Relaxed surfaces of MoIr3 (P63/mmc)

Miller indices refer to the conventional cell with roughly a = 5.5 Å, c = 4.4 Å. A slab's termination, or an adsorbate's site, needn't be the most stable one. Unless it was free, the lattice is the bulk crystal's, which may come from another functional.

A (0001) slab with CO added as an adsorbate (CIr12Mo4O), relaxed in RPBE with the first 8 atoms held:
18
Lattice="5.5585 0 0 -2.7793 4.8138 0 0 0 21.2251" pbc="T T F"
Mo 2.779 1.605 6.115
Ir 0 1.66 6.088
Ir -1.341 3.984 6.088
Ir 1.341 3.984 6.088
Ir 1.372 0.792 8.249
Ir 4.187 0.792 8.249
Mo 0 3.209 8.23
Ir 2.779 3.23 8.249
Ir 0.026 1.607 10.498
Mo 2.781 1.606 10.479
Ir -1.375 4.033 10.498
Ir 1.418 4.028 10.462
Ir 4.112 0.831 12.618
Ir 2.774 3.146 12.618
Mo 0.017 3.218 12.598
Ir 1.344 0.777 12.849
C 1.435 0.829 14.709
O 1.494 0.862 15.869

A (0001) slab with CO added as an adsorbate (CIr12Mo4O), relaxed in RPBE with the first 8 atoms held:
18
Lattice="5.5585 0 0 -2.7793 4.8138 0 0 0 21.2251" pbc="T T F"
Mo 2.779 1.605 6.115
Ir 0 1.66 6.088
Ir -1.341 3.984 6.088
Ir 1.341 3.984 6.088
Ir 1.372 0.792 8.249
Ir 4.187 0.792 8.249
Mo 0 3.209 8.23
Ir 2.779 3.23 8.249
Ir 0 1.591 10.477
Mo 2.777 1.604 10.504
Ir -1.402 4.018 10.477
Ir 1.378 4.005 10.465
Ir 1.418 0.819 12.632
Mo 0.049 3.237 12.614
Ir 4.153 0.834 12.696
Ir 2.8 3.178 12.697
C 3.581 2.065 14.255
O 3.637 2.099 15.44
